Relaxed structures: R-3m Sr2NBr(0001) on I-42d CuGaSe2(101)

8 cells of Sr2NBr(0001) on 3 of CuGaSe2(101), with [1-100] along [11-1]; the film is strained by +0.0% and −2.6% in the plane and +0.9% along its normal. The learned potential PET-MAD placed the film on the substrate, for up to three pairs of terminations. DFT then relaxed up to 6 Å on each side of the interface, with the rest of the substrate held and the rest of the film rigid, and the same atoms of each slab alone.

The interface (24 Br, 30 Cu, 30 Ga, 24 N, 60 Se and 48 Sr atoms), relaxed in r2SCAN+rVV10:
216
Lattice="-2.7971 6.1885 0 -13.9858 -6.1885 0 0 0 60.48" pbc="T T F"
Se -15.368 -0.883 6.918
Se -9.774 -0.883 6.918
Se -4.179 -0.883 6.918
Se -12.672 -3.274 7.929
Se -9.874 2.914 7.929
Se -4.28 2.914 7.929
Ga -14.379 0.838 8.107
Ga -8.784 0.838 8.107
Ga -3.19 0.838 8.107
Ga -11.201 -1.532 8.703
Ga -5.606 -1.532 8.703
Ga -2.809 4.657 8.703
Se -12.502 0.423 9.482
Se -6.907 0.423 9.482
Se -1.313 0.423 9.482
Cu -13.873 -3.852 9.923
Cu -11.076 2.336 9.923
Cu -5.482 2.336 9.923
Se -15.382 -2.083 10.62
Se -9.787 -2.083 10.62
Se -6.99 4.105 10.62
Cu -14.018 -0.21 11.235
Cu -8.424 -0.21 11.235
Cu -2.829 -0.21 11.235
Se -12.592 -4.522 11.854
Se -9.795 1.666 11.854
Se -4.201 1.666 11.854
Ga -11.189 -2.662 12.495
Ga -8.392 3.527 12.495
Ga -2.797 3.527 12.495
Se -12.609 -0.798 13.119
Se -7.015 -0.798 13.119
Se -4.217 5.39 13.119
Ga -13.986 -5.124 13.742
Ga -11.189 1.065 13.742
Ga -5.594 1.065 13.742
Se -9.79 -3.251 14.385
Se -6.993 2.938 14.385
Se -1.399 2.938 14.385
Cu -13.986 -1.397 14.99
Cu -8.392 -1.397 14.99
Cu -5.594 4.791 14.99
Se -15.363 0.466 15.614
Se -9.768 0.466 15.614
Se -4.174 0.466 15.614
Cu -11.189 -3.859 16.237
Cu -8.392 2.329 16.237
Cu -2.797 2.329 16.237
Se -12.587 -2.006 16.842
Se -6.993 -2.006 16.842
Se -4.196 4.183 16.842
Ga -11.189 -0.133 17.485
Ga -5.594 -0.133 17.485
Ga -2.797 6.055 17.485
Se -12.609 1.73 18.109
Se -7.014 1.73 18.109
Se -1.42 1.73 18.109
Ga -13.986 -2.595 18.733
Ga -8.392 -2.595 18.733
Ga -5.594 3.593 18.733
Se -15.384 -0.722 19.376
Se -9.79 -0.722 19.376
Se -4.196 -0.722 19.376
Cu -13.986 1.131 19.98
Cu -8.392 1.131 19.98
Cu -2.797 1.131 19.98
Se -12.566 -3.194 20.604
Se -9.768 2.994 20.604
Se -4.174 2.994 20.604
Cu -11.189 -1.331 21.228
Cu -5.594 -1.331 21.228
Cu -2.797 4.858 21.228
Se -12.587 0.523 21.832
Se -6.993 0.523 21.832
Se -1.399 0.523 21.832
Ga -13.986 -3.793 22.475
Ga -11.189 2.396 22.475
Ga -5.594 2.396 22.475
Se -15.406 -1.93 23.099
Se -9.812 -1.93 23.099
Se -7.014 4.259 23.099
Ga -13.986 -0.066 23.723
Ga -8.392 -0.066 23.723
Ga -2.797 -0.066 23.723
Se -12.587 -4.382 24.366
Se -9.79 1.806 24.366
Se -4.196 1.806 24.366
Cu -11.189 -2.529 24.97
Cu -8.392 3.66 24.97
Cu -2.797 3.66 24.97
Se -12.566 -0.665 25.594
Se -6.971 -0.665 25.594
Se -4.174 5.523 25.594
Cu -13.962 -5.003 26.237
Cu -11.136 1.163 26.239
Cu -5.614 1.217 26.196
Se -9.776 -3.21 26.815
Se -1.453 2.988 26.828
Se -7 3.056 26.84
Ga -14.06 -1.311 27.367
Ga -8.4 -1.333 27.428
Ga -2.847 -1.212 27.442
Se -15.4 0.589 28.124
Se -9.764 0.558 28.109
Se -4.249 0.662 28.078
Ga -11.045 -3.849 28.811
Ga -8.29 2.378 28.799
Ga -2.819 2.519 28.807
Se -12.522 -1.91 29.102
Se -6.926 -1.891 29.276
Se -4.139 4.537 29.302
Cu -11.353 0.092 29.794
Cu -5.757 0.15 29.806
Cu -0.27 0.519 29.872
Cu -14.096 -3.079 30.361
Cu -5.73 3.367 30.398
Cu -8.59 -2.788 30.567
Se -12.75 1.626 30.902
Se -7.181 1.712 30.86
Se -1.947 1.89 30.947
Br -4.562 -0.959 31.812
Br -9.439 -0.72 31.818
Br -15.802 -0.129 31.963
Br -12.702 -2.254 32.27
Sr -6.99 -0.93 33.954
Sr -10.152 1.316 34.018
Sr -6.674 2.946 33.995
Sr -13.965 -4.145 34.102
Sr -10.456 -2.542 34.099
Sr -13.656 -0.186 34.135
Sr -3.461 0.601 34.091
Sr -3.112 4.423 34.102
N -8.214 -2.762 35.341
N -7.92 1.11 35.301
N -4.469 2.618 35.328
N -4.78 -1.211 35.436
N -1.308 0.273 35.437
N -11.765 -4.338 35.507
N -14.966 -2.026 35.489
N -11.377 -0.414 35.459
Sr -9.178 -0.692 36.715
Sr -5.733 0.833 36.698
Sr -8.858 3.174 36.696
Sr -5.386 4.683 36.744
Sr -12.697 -2.261 36.759
Sr -15.855 0.046 36.804
Sr -12.325 1.616 36.769
Sr -2.22 2.366 36.772
Br -13.981 -4.097 39.076
Br -10.485 -2.55 39.076
Br -6.989 -1.003 39.076
Br -13.632 -0.229 39.076
Br -3.492 0.544 39.076
Br -10.135 1.318 39.076
Br -6.639 2.865 39.076
Br -3.142 4.412 39.076
Sr -11.767 -4.357 41.407
Sr -8.27 -2.81 41.407
Sr -14.914 -2.036 41.407
Sr -4.774 -1.263 41.407
Sr -11.417 -0.489 41.407
Sr -1.278 0.284 41.407
Sr -7.921 1.058 41.407
Sr -4.424 2.605 41.407
N -12.701 -2.292 42.748
N -9.204 -0.745 42.748
N -15.848 0.028 42.748
N -5.708 0.802 42.748
N -12.351 1.575 42.748
N -2.212 2.349 42.748
N -8.855 3.123 42.748
N -5.358 4.67 42.748
Sr -13.983 -4.095 44.091
Sr -10.487 -2.548 44.091
Sr -6.991 -1.001 44.091
Sr -13.634 -0.227 44.091
Sr -3.494 0.546 44.091
Sr -10.137 1.32 44.091
Sr -6.641 2.867 44.091
Sr -3.144 4.414 44.091
Br -11.767 -4.355 46.423
Br -8.271 -2.808 46.423
Br -14.914 -2.034 46.423
Br -4.774 -1.261 46.423
Br -11.417 -0.487 46.423
Br -1.278 0.286 46.423
Br -7.921 1.06 46.423
Br -4.425 2.607 46.423
Sr -12.701 -2.301 48.745
Sr -9.205 -0.754 48.745
Sr -5.708 0.793 48.745
Sr -2.212 2.34 48.745
Sr -15.835 -0.009 48.766
Sr -12.338 1.538 48.766
Sr -8.842 3.086 48.766
Sr -5.346 4.633 48.766
N -13.97 -4.134 50.051
N -10.473 -2.587 50.051
N -6.977 -1.039 50.051
N -13.635 -0.23 50.107
N -3.481 0.508 50.051
N -10.138 1.317 50.107
N -6.642 2.864 50.107
N -3.146 4.411 50.107
Sr -11.789 -4.327 51.405
Sr -8.293 -2.78 51.405
Sr -4.796 -1.232 51.405
Sr -1.3 0.315 51.405
Sr -14.889 -2.107 51.48
Sr -11.392 -0.56 51.48
Sr -7.896 0.987 51.48
Sr -4.399 2.534 51.48
Br -12.678 -2.388 53.597
Br -9.182 -0.841 53.597
Br -5.685 0.707 53.597
Br -2.189 2.254 53.597

The strained slab of R-3m Sr2NBr(0001) alone (24 Br, 24 N and 48 Sr atoms), relaxed in r2SCAN+rVV10:
96
Lattice="-2.7971 6.1885 0 -13.9858 -6.1885 0 0 0 35.84" pbc="T T F"
Br -12.725 -2.217 7.08
Br -4.638 -1.294 7.067
Br -9.038 -0.523 7.079
Br -16.134 -0.007 7.073
Sr -13.926 -4.069 9.202
Sr -10.511 -2.414 9.167
Sr -6.963 -0.968 9.246
Sr -13.726 -0.236 9.169
Sr -3.51 0.493 9.32
Sr -10.112 1.313 9.264
Sr -6.683 2.927 9.323
Sr -3.151 4.478 9.31
N -8.244 -2.764 10.545
N -4.454 2.592 10.519
N -11.788 -4.298 10.581
N -14.959 -1.984 10.618
N -11.417 -0.424 10.584
N -1.316 0.292 10.628
N -7.927 1.108 10.61
N -4.749 -1.234 10.748
Sr -12.71 -2.232 11.905
Sr -9.215 -0.717 11.927
Sr -15.844 0.091 11.947
Sr -12.38 1.629 11.868
Sr -2.203 2.374 11.919
Sr -5.723 0.825 11.968
Sr -8.883 3.158 11.972
Sr -5.359 4.694 12.002
Br -13.989 -4.085 14.266
Br -10.492 -2.538 14.266
Br -6.996 -0.991 14.266
Br -13.639 -0.218 14.266
Br -3.499 0.556 14.266
Br -10.142 1.329 14.266
Br -6.646 2.877 14.266
Br -3.15 4.424 14.266
Sr -11.774 -4.345 16.598
Sr -8.277 -2.798 16.598
Sr -14.921 -2.025 16.598
Sr -4.781 -1.251 16.598
Sr -11.424 -0.478 16.598
Sr -1.285 0.296 16.598
Sr -7.928 1.069 16.598
Sr -4.431 2.617 16.598
N -12.708 -2.281 17.939
N -9.211 -0.734 17.939
N -15.855 0.04 17.939
N -5.715 0.814 17.939
N -12.358 1.587 17.939
N -2.219 2.361 17.939
N -8.862 3.134 17.939
N -5.365 4.681 17.939
Sr -13.991 -4.083 19.282
Sr -10.494 -2.536 19.282
Sr -6.998 -0.989 19.282
Sr -13.641 -0.215 19.282
Sr -3.501 0.558 19.282
Sr -10.145 1.332 19.282
Sr -6.648 2.879 19.282
Sr -3.152 4.426 19.282
Br -11.774 -4.343 21.614
Br -8.278 -2.796 21.614
Br -14.921 -2.022 21.614
Br -4.781 -1.249 21.614
Br -11.424 -0.475 21.614
Br -1.285 0.298 21.614
Br -7.928 1.072 21.614
Br -4.432 2.619 21.614
Sr -12.709 -2.289 23.936
Sr -9.212 -0.742 23.936
Sr -5.716 0.805 23.936
Sr -2.219 2.352 23.936
Sr -15.842 0.003 23.957
Sr -12.346 1.55 23.957
Sr -8.849 3.097 23.957
Sr -5.353 4.644 23.957
N -13.977 -4.122 25.242
N -10.48 -2.575 25.242
N -6.984 -1.028 25.242
N -3.488 0.519 25.242
N -13.642 -0.218 25.298
N -10.145 1.329 25.298
N -6.649 2.876 25.298
N -3.153 4.423 25.298
Sr -11.796 -4.315 26.596
Sr -8.3 -2.768 26.596
Sr -4.804 -1.221 26.596
Sr -1.307 0.326 26.596
Sr -14.896 -2.095 26.671
Sr -11.399 -0.548 26.671
Sr -7.903 0.999 26.671
Sr -4.406 2.546 26.671
Br -12.685 -2.376 28.788
Br -9.189 -0.829 28.788
Br -5.692 0.718 28.788
Br -2.196 2.265 28.788

The interface (24 Br, 30 Cu, 30 Ga, 24 N, 60 Se and 48 Sr atoms), relaxed in r2SCAN+rVV10:
216
Lattice="-2.7971 6.1885 0 -13.9858 -6.1885 0 0 0 60.48" pbc="T T F"
Se -12.968 1.667 6.881
Se -7.374 1.667 6.881
Se -1.78 1.667 6.881
Cu -14.066 -5.806 7.572
Cu -11.269 0.382 7.572
Cu -5.675 0.382 7.572
Cu -14.308 -3.24 8.167
Cu -8.714 -3.24 8.167
Cu -5.917 2.949 8.167
Se -15.28 -0.962 8.464
Se -9.686 -0.962 8.464
Se -4.092 -0.962 8.464
Ga -13.901 1.01 8.973
Ga -8.307 1.01 8.973
Ga -2.712 1.01 8.973
Se -12.566 -3.348 9.718
Se -9.768 2.841 9.718
Se -4.174 2.84 9.718
Ga -11.184 -1.436 10.314
Ga -5.59 -1.436 10.314
Ga -2.793 4.752 10.314
Se -12.591 0.419 10.953
Se -6.996 0.419 10.953
Se -1.402 0.419 10.953
Cu -13.991 -3.923 11.556
Cu -11.194 2.265 11.556
Cu -5.6 2.265 11.556
Se -15.363 -2.063 12.18
Se -9.768 -2.063 12.18
Se -6.971 4.126 12.18
Cu -13.986 -0.2 12.804
Cu -8.392 -0.199 12.804
Cu -2.797 -0.199 12.804
Se -12.587 -4.535 13.408
Se -9.79 1.654 13.408
Se -4.196 1.654 13.408
Ga -11.189 -2.662 14.051
Ga -8.392 3.527 14.051
Ga -2.797 3.527 14.051
Se -12.609 -0.798 14.675
Se -7.015 -0.798 14.675
Se -4.217 5.39 14.675
Ga -13.986 -5.124 15.299
Ga -11.189 1.065 15.299
Ga -5.594 1.065 15.299
Se -9.79 -3.251 15.942
Se -6.993 2.938 15.942
Se -1.399 2.938 15.942
Cu -13.986 -1.397 16.546
Cu -8.392 -1.397 16.546
Cu -5.594 4.791 16.546
Se -15.363 0.466 17.17
Se -9.768 0.466 17.17
Se -4.174 0.466 17.17
Cu -11.189 -3.859 17.794
Cu -8.392 2.329 17.794
Cu -2.797 2.329 17.794
Se -12.587 -2.006 18.398
Se -6.993 -2.006 18.398
Se -4.196 4.183 18.398
Ga -11.189 -0.133 19.042
Ga -5.594 -0.133 19.042
Ga -2.797 6.055 19.042
Se -12.609 1.73 19.665
Se -7.014 1.73 19.665
Se -1.42 1.73 19.665
Ga -13.986 -2.595 20.289
Ga -8.392 -2.595 20.289
Ga -5.594 3.593 20.289
Se -15.384 -0.722 20.932
Se -9.79 -0.722 20.932
Se -4.196 -0.722 20.932
Cu -13.986 1.131 21.537
Cu -8.392 1.131 21.537
Cu -2.797 1.131 21.537
Se -12.566 -3.194 22.16
Se -9.768 2.994 22.16
Se -4.174 2.994 22.16
Cu -11.189 -1.331 22.784
Cu -5.594 -1.331 22.784
Cu -2.797 4.858 22.784
Se -12.587 0.523 23.389
Se -6.993 0.523 23.389
Se -1.399 0.523 23.389
Ga -13.986 -3.793 24.032
Ga -11.189 2.396 24.032
Ga -5.594 2.396 24.032
Se -15.406 -1.93 24.656
Se -9.812 -1.93 24.656
Se -7.014 4.259 24.656
Ga -13.986 -0.066 25.279
Ga -8.392 -0.066 25.279
Ga -2.797 -0.066 25.279
Se -12.607 -4.411 25.935
Se -9.794 1.804 25.929
Se -4.178 1.83 25.888
Cu -11.265 -2.511 26.464
Cu -8.408 3.674 26.517
Cu -2.772 3.672 26.53
Se -7.022 -0.685 27.158
Se -12.58 -0.649 27.175
Se -4.159 5.502 27.165
Cu -5.66 1.202 27.644
Cu -11.171 1.183 27.806
Cu -13.893 -5.089 27.881
Se -15.224 -3.111 28.274
Se -9.814 -3.125 28.252
Se -6.976 3.081 28.336
Ga -8.474 -1.236 29.043
Ga -13.945 -1.21 29.118
Ga -2.778 -1.216 29.086
Se -4.248 0.638 29.446
Se -9.933 0.539 29.74
Se -15.436 0.528 29.858
Ga -2.91 2.519 29.867
Ga -11.348 -3.661 29.993
Ga -8.632 2.524 29.967
Se -7.086 -1.871 30.884
Se -4.122 4.239 30.917
Se -12.543 -1.864 31.033
Br -9.704 -4.192 31.819
Br -1.427 1.778 31.793
Br -7.272 1.664 31.933
Br -4.225 -0.767 32.313
Sr -13.577 -3.524 34.035
Sr -10.099 -2.009 34.013
Sr -9.72 1.899 34.002
Sr -2.808 4.953 34.031
Sr -6.562 -0.464 34.09
Sr -13.243 0.26 34.096
Sr -3.097 1.084 34.236
Sr -6.207 3.391 34.204
N -8.861 -0.209 35.329
N -15.453 0.58 35.304
N -12.278 -1.758 35.378
N -11.974 2.109 35.41
N -1.77 2.964 35.449
N -8.494 3.614 35.472
N -4.877 5.222 35.521
N -5.306 1.328 35.556
Sr -11.359 -3.803 36.727
Sr -7.892 -2.284 36.737
Sr -14.514 -1.485 36.748
Sr -11.005 0.065 36.725
Sr -4.388 -0.741 36.821
Sr -0.834 0.845 36.774
Sr -7.551 1.571 36.777
Sr -3.999 3.167 36.837
Br -13.581 -3.527 39.087
Br -10.084 -1.98 39.087
Br -6.588 -0.432 39.087
Br -13.231 0.341 39.087
Br -3.091 1.115 39.087
Br -9.735 1.888 39.087
Br -6.238 3.435 39.087
Br -2.742 4.982 39.087
Sr -12.649 -5.587 41.417
Sr -9.152 -4.04 41.417
Sr -5.656 -2.493 41.417
Sr -12.299 -1.72 41.417
Sr -2.159 -0.946 41.417
Sr -8.802 -0.172 41.417
Sr -5.306 1.375 41.417
Sr -1.809 2.922 41.417
N -11.365 -3.784 42.759
N -7.868 -2.237 42.759
N -14.512 -1.464 42.759
N -4.372 -0.69 42.759
N -11.015 0.084 42.759
N -0.875 0.857 42.759
N -7.519 1.631 42.759
N -4.022 3.178 42.759
Sr -13.579 -3.529 44.102
Sr -10.082 -1.982 44.102
Sr -6.586 -0.435 44.102
Sr -13.229 0.339 44.102
Sr -3.089 1.112 44.102
Sr -9.733 1.886 44.102
Sr -6.236 3.433 44.102
Sr -2.74 4.98 44.102
Br -12.648 -5.59 46.434
Br -9.152 -4.042 46.434
Br -5.655 -2.495 46.434
Br -12.299 -1.722 46.434
Br -2.159 -0.948 46.434
Br -8.802 -0.174 46.434
Br -5.306 1.373 46.434
Br -1.809 2.92 46.434
Sr -11.364 -3.775 48.756
Sr -7.868 -2.228 48.756
Sr -14.524 -1.427 48.777
Sr -4.371 -0.681 48.756
Sr -11.028 0.121 48.777
Sr -0.875 0.866 48.756
Sr -7.531 1.668 48.777
Sr -4.035 3.215 48.777
N -13.592 -3.49 50.062
N -10.096 -1.943 50.062
N -6.599 -0.396 50.062
N -13.228 0.342 50.118
N -3.103 1.151 50.062
N -9.732 1.889 50.118
N -6.235 3.436 50.118
N -2.739 4.983 50.118
Sr -12.276 -1.75 51.416
Sr -8.78 -0.203 51.416
Sr -5.284 1.344 51.416
Sr -1.787 2.891 51.416
Sr -12.674 -5.517 51.491
Sr -9.177 -3.97 51.491
Sr -5.681 -2.423 51.491
Sr -2.184 -0.876 51.491
Br -11.388 -3.689 53.608
Br -7.891 -2.142 53.608
Br -4.395 -0.595 53.608
Br -0.898 0.952 53.608
